Relaxed surfaces of V2Ta3Nb3Ir8Ge8 (Pm)

Miller indices refer to the conventional cell with roughly a = 6.4 Å, b = 7.7 Å, c = 7.4 Å, beta = 90.0°. A slab's termination, or an adsorbate's site, needn't be the most stable one. Unless it was free, the lattice is the bulk crystal's, which may come from another functional.

A (100) slab (32 Ge, 32 Ir, 12 Nb, 12 Ta and 8 V atoms), relaxed in r2SCAN with the first 40 atoms held:
96
Lattice="7.8572 0 0 0 14.7507 0 0 0 27.3425" pbc="T T F"
Ir 1.981 4.124 11.425
Ir 5.876 4.124 11.425
Ir 1.981 11.499 11.425
Ir 5.876 11.499 11.425
Ge 3.929 2.709 11.942
Ge 3.929 10.084 11.942
Ge 0 2.908 12.085
Ge 1.942 6.445 12.133
Ge 5.916 6.445 12.133
Ge 0 10.283 12.085
Ge 1.942 13.82 12.133
Ge 5.916 13.82 12.133
Ir 3.929 0.38 12.667
Ir 0 0.533 12.717
Ir 3.929 7.755 12.667
Ir 0 7.908 12.717
Ta 3.929 4.961 13.464
V 0 5.121 13.514
Ta 3.929 12.336 13.464
V 0 12.497 13.514
Nb 2.083 2.377 13.829
Nb 5.774 2.377 13.829
Nb 2.083 9.752 13.829
Nb 5.774 9.752 13.829
Ir 1.969 6.935 14.608
Ir 5.888 6.935 14.608
Ir 1.969 14.311 14.608
Ir 5.888 14.311 14.608
Ge 0 0.954 15.115
Ge 0 8.329 15.115
Ge 3.929 0.809 15.257
Ge 1.978 4.615 15.324
Ge 5.879 4.615 15.324
Ge 3.929 8.184 15.257
Ge 1.978 11.99 15.324
Ge 5.879 11.99 15.324
Ir 3.929 3.163 15.933
Ir 0 3.272 15.891
Ir 3.929 10.539 15.933
Ir 0 10.648 15.891
Ge 0 0.132 7.376
Ge 0 7.507 7.376
Nb 1.616 2.16 7.896
Nb 6.241 2.16 7.896
Nb 1.616 9.536 7.896
Nb 6.241 9.536 7.896
Ge 3.929 0.964 8.33
Ge 3.929 8.34 8.33
Ge 2.069 4.594 8.813
Ge 5.788 4.594 8.813
Ir 1.924 6.999 8.755
Ir 5.933 6.999 8.755
Ge 2.069 11.97 8.813
Ge 5.788 11.97 8.813
Ir 1.924 14.374 8.755
Ir 5.933 14.374 8.755
Ir 3.929 3.144 9.547
Ir 0 3.285 9.547
Ir 3.929 10.52 9.547
Ir 0 10.66 9.547
Nb 0 5.982 10.15
Nb 0 13.357 10.15
V 3.929 5.931 10.349
V 3.929 13.307 10.349
Ta 1.888 1.409 10.586
Ta 5.969 1.409 10.586
Ta 1.888 8.784 10.586
Ta 5.969 8.784 10.586
V 3.929 5.871 16.635
V 3.929 13.246 16.635
Nb 0 5.993 16.654
Nb 0 13.368 16.654
Ta 1.877 1.54 17.053
Ta 5.98 1.54 17.053
Ta 1.877 8.915 17.053
Ta 5.98 8.915 17.053
Ir 1.947 4.189 17.817
Ir 5.91 4.189 17.817
Ir 1.947 11.565 17.817
Ir 5.91 11.565 17.817
Ir 3.929 0.344 18.219
Ir 3.929 7.719 18.219
Ir 0 0.445 18.515
Ir 0 7.821 18.516
Ge 3.929 2.705 18.617
Ge 3.929 10.081 18.617
Ge 0 2.827 18.744
Ge 0 10.203 18.744
V 0 5.244 19.062
Ta 3.929 5.195 19.145
V 0 12.62 19.062
Ta 3.929 12.571 19.145
Ge 1.957 6.806 19.362
Ge 5.9 6.806 19.362
Ge 1.957 14.181 19.362
Ge 5.9 14.181 19.362

A (011) slab (32 Ge, 32 Ir, 12 Nb, 12 Ta and 8 V atoms), relaxed in r2SCAN with the first 40 atoms held:
96
Lattice="6.379 0 0 -0.0089 21.5529 0 0 0 25.025" pbc="T T F"
Ge 1.662 6.177 10.474
Ge 1.657 16.953 10.474
Ge 4.8 8.786 10.584
Ge 4.796 19.562 10.584
Ta 3.358 0.431 10.683
Ta 3.353 11.208 10.683
Ir 2.228 8.538 10.848
Ir 2.223 19.314 10.848
Ir 5.386 2.604 11.429
Ir 5.381 13.381 11.429
Nb 0.165 10.669 11.622
Nb 0.161 21.445 11.622
Ge 1.597 2.311 11.741
Ge 1.592 13.088 11.741
Ge 4.851 4.949 11.835
Ge 4.846 15.726 11.835
Ir 0.947 4.595 12.172
V 6.231 7.271 12.198
Ir 0.943 15.371 12.172
V 6.226 18.048 12.198
Ir 4.141 9.398 12.827
Ir 4.137 20.174 12.827
Nb 2.999 6.598 12.915
Nb 2.995 17.375 12.915
Ge 4.662 1.01 13.128
Ge 4.658 11.786 13.128
Ge 1.662 9.061 13.181
Ge 1.657 19.837 13.181
Ir 2.274 0.7 13.458
Ir 2.27 11.477 13.458
Ta 3.358 3.486 13.551
Ta 3.353 14.263 13.551
Nb 0.17 2.583 14.148
Nb 0.165 13.36 14.148
Ir 5.436 5.364 14.23
Ir 5.431 16.14 14.23
Ge 1.455 5.076 14.536
Ge 4.851 7.78 14.492
Ge 1.451 15.853 14.536
Ge 4.846 18.557 14.492
Ge 4.594 6.197 7.496
Ge 4.59 16.973 7.496
Ge 1.652 3.438 7.739
Ge 1.648 14.214 7.739
Ir 4.143 3.782 7.782
Ir 4.139 14.559 7.782
Nb 3.02 0.992 7.996
Nb 3.015 11.769 7.996
Ir 2.189 5.81 8.163
Ir 2.184 16.586 8.163
Ta 3.315 8.417 8.385
Ta 3.31 19.193 8.385
Ir 5.175 10.196 8.675
Ir 5.17 20.972 8.675
Nb 0.128 7.532 8.789
Nb 0.123 18.308 8.789
Ge 1.253 9.971 8.887
Ge 1.249 20.748 8.887
Ge 5.074 1.943 9.059
Ge 5.07 12.72 9.059
Ta 6.067 4.512 9.319
Ta 6.063 15.288 9.319
Ir 1.047 1.675 9.466
Ir 1.043 12.451 9.466
Ir 4.135 6.493 10.105
Ir 4.131 17.269 10.105
V 3.053 3.813 10.164
V 3.048 14.59 10.164
Ta 6.232 10.26 14.786
Ta 6.227 21.036 14.786
Ir 0.927 7.474 14.901
Ir 0.922 18.25 14.901
Ir 4.236 1.497 15.522
V 2.95 9.426 15.531
Ir 4.231 12.273 15.522
V 2.946 20.202 15.531
Ge 1.913 1.101 15.954
Ge 1.909 11.877 15.954
Ta 3.317 6.342 16.089
Ta 3.312 17.119 16.089
Ge 4.489 3.909 16.237
Ge 4.484 14.686 16.237
Ir 2.024 3.557 16.255
Ir 2.02 14.333 16.255
Nb 0.147 5.48 16.741
Nb 0.142 16.257 16.741
Ir 5.244 8.054 16.813
Ir 5.239 18.831 16.813
V 6.25 2.064 16.869
V 6.246 12.841 16.869
Ir 0.743 10.189 17.19
Ge 4.714 10.451 17.227
Ir 0.738 20.965 17.19
Ge 4.71 21.227 17.227
Ge 1.415 7.816 17.405
Ge 1.411 18.593 17.405

A (010) slab (32 Ge, 32 Ir, 12 Nb, 12 Ta and 8 V atoms), relaxed in r2SCAN with the first 48 atoms held:
96
Lattice="6.379 0 0 -0.0089 14.7507 0 0 0 28.7807" pbc="T T F"
V 3.034 1.424 11.379
Ta 6.181 2.414 11.379
Ir 2.27 4.214 11.379
Ge 4.658 4.666 11.379
Ge 1.592 6.567 11.379
Ir 5.381 6.995 11.379
V 3.029 8.8 11.379
Ta 6.177 9.79 11.379
Ir 2.265 11.589 11.379
Ge 4.653 12.041 11.379
Ge 1.588 13.943 11.379
Ir 5.377 14.371 11.379
Nb 0.165 4.999 13.224
Nb 0.161 12.374 13.224
Ir 0.947 0.441 13.338
Ge 1.662 2.762 13.329
Ir 4.141 3.25 13.326
Ir 0.943 7.816 13.338
Ge 1.657 10.137 13.329
Ir 4.137 10.625 13.326
Ge 4.851 0.929 13.366
Ge 4.846 8.305 13.366
Ta 3.353 6.052 13.474
Ta 3.349 13.427 13.474
Nb 2.999 1.27 15.307
V 6.231 2.254 15.307
Ir 2.228 4.104 15.307
Ge 4.8 4.466 15.307
Ge 1.451 6.422 15.307
Ir 5.431 6.842 15.307
Nb 2.995 8.646 15.307
V 6.226 9.629 15.307
Ir 2.223 11.48 15.307
Ge 4.796 11.842 15.307
Ge 1.446 13.798 15.307
Ir 5.427 14.218 15.307
Ta 3.353 6.052 17.141
Ta 3.349 13.427 17.141
Ge 4.851 0.929 17.249
Ge 4.846 8.305 17.249
Ir 0.947 0.441 17.276
Ge 1.662 2.762 17.285
Ir 4.141 3.25 17.289
Ir 0.943 7.816 17.276
Ge 1.657 10.137 17.285
Ir 4.137 10.625 17.289
Nb 0.165 4.999 17.39
Nb 0.161 12.374 17.39
Ge 1.371 6.407 7.041
Ge 1.366 13.782 7.041
Ge 4.657 4.444 7.086
Ge 4.653 11.819 7.086
V 6.201 2.358 7.642
Ir 2.167 4.112 7.631
Ir 5.333 6.83 7.649
V 6.197 9.733 7.642
Ir 2.162 11.487 7.631
Ir 5.329 14.205 7.649
Nb 2.889 1.301 7.718
Nb 2.885 8.676 7.718
Ta 3.344 5.939 9.138
Ta 3.339 13.314 9.138
Ir 1.047 0.368 9.298
Nb 0.135 5.029 9.322
Ir 1.042 7.743 9.298
Nb 0.131 12.405 9.322
Ir 4.167 3.283 9.374
Ir 4.163 10.658 9.374
Ge 4.877 0.947 9.462
Ge 1.632 2.765 9.537
Ge 4.872 8.322 9.462
Ge 1.628 10.141 9.537
Ge 1.564 6.551 19.142
Ge 1.559 13.926 19.142
Ge 4.689 4.604 19.17
Ge 4.684 11.98 19.17
V 3.035 1.443 19.315
Ir 2.212 4.136 19.306
V 3.03 8.818 19.315
Ir 2.208 11.511 19.306
Ir 5.288 7.016 19.356
Ir 5.283 14.391 19.356
Ta 6.209 2.311 19.528
Ta 6.204 9.687 19.528
Nb 0.303 4.833 20.9
Nb 0.298 12.209 20.9
Ta 3.433 6.239 20.958
Ta 3.428 13.615 20.958
Ir 1.003 0.3 21.13
Ir 4.175 3.341 21.123
Ir 0.998 7.675 21.13
Ir 4.171 10.716 21.123
Ge 1.789 2.599 21.54
Ge 1.784 9.974 21.54
Ge 4.952 0.984 21.656
Ge 4.947 8.36 21.656

A (001) slab (16 Ge, 16 Ir, 6 Nb, 6 Ta and 4 V atoms, net moment 1 μB), relaxed in r2SCAN with the first 20 atoms held:
48
Lattice="6.379 0 0 0 7.8572 0 0 0 28.8209" pbc="T T F"
Ge 4.671 3.929 11.584
Ge 4.814 0 11.783
Ir 2.283 3.929 12.036
Ir 2.241 0 12.145
Ir 4.155 1.981 13
Ir 4.155 5.876 13
Ge 1.675 1.978 13.488
Ge 1.675 5.879 13.488
Ta 6.194 3.929 13.835
V 6.244 0 13.996
V 3.047 3.929 14.825
Nb 3.013 0 14.979
Ge 4.864 1.942 15.32
Ge 4.864 5.916 15.32
Ir 0.961 1.969 15.809
Ir 0.961 5.888 15.809
Ir 5.399 3.929 16.63
Ir 5.449 0 16.783
Ge 1.61 3.929 17.058
Ge 1.469 0 17.203
Ge 5.119 1.93 7.698
Ge 5.119 5.927 7.698
Nb 2.851 0 7.798
V 3.139 3.929 7.808
Ir 1.158 1.889 8.432
Ir 1.158 5.968 8.432
Ir 5.344 3.929 9.279
Ir 5.324 0 9.386
Ge 1.467 3.929 9.712
Ge 1.323 0 9.946
Ta 3.451 1.85 10.128
Ta 3.451 6.007 10.128
Nb 0.159 2.095 11.311
Nb 0.159 5.762 11.311
Ta 3.348 1.811 17.513
Ta 3.348 6.046 17.513
Nb 0.253 2.052 18.687
Nb 0.253 5.806 18.687
Ge 4.524 3.929 18.831
Ge 4.687 0 19.155
Ir 2.167 3.929 19.431
Ir 2.193 0 19.499
Ir 4.32 2.075 20.378
Ir 4.32 5.782 20.378
V 6.369 0 21.022
Ta 6.061 3.929 20.959
Ge 1.91 1.999 21.111
Ge 1.91 5.858 21.111
